Relaxed crystal structures

Sc5Pt2Pb (I4/mcm), no spin, relaxed in r2SCAN:
{"group": "I4/mcm", "cell": {"a": 7.417, "c": 12.525}, "sites": [["Sc", "4c", 0, 0, 0], ["Sc", "16l", 0.1561, 0.6561, 0.1376], ["Pt", "8h", 0.3618, 0.8618, 0], ["Pb", "4a", 0, 0, 0.25]]}

Ho2Pt5Si2 (P4/mmm), relaxed in r2SCAN:
{"group": "P4/mmm", "cell": {"a": 4.131, "c": 8.932}, "sites": [["Ho", "1a", 0, 0, 0], ["Ho", "1b", 0, 0, 0.5], ["Pt", "1c", 0.5, 0.5, 0], ["Pt", "4i", 0, 0.5, 0.2337], ["Si", "2h", 0.5, 0.5, 0.3701]]}
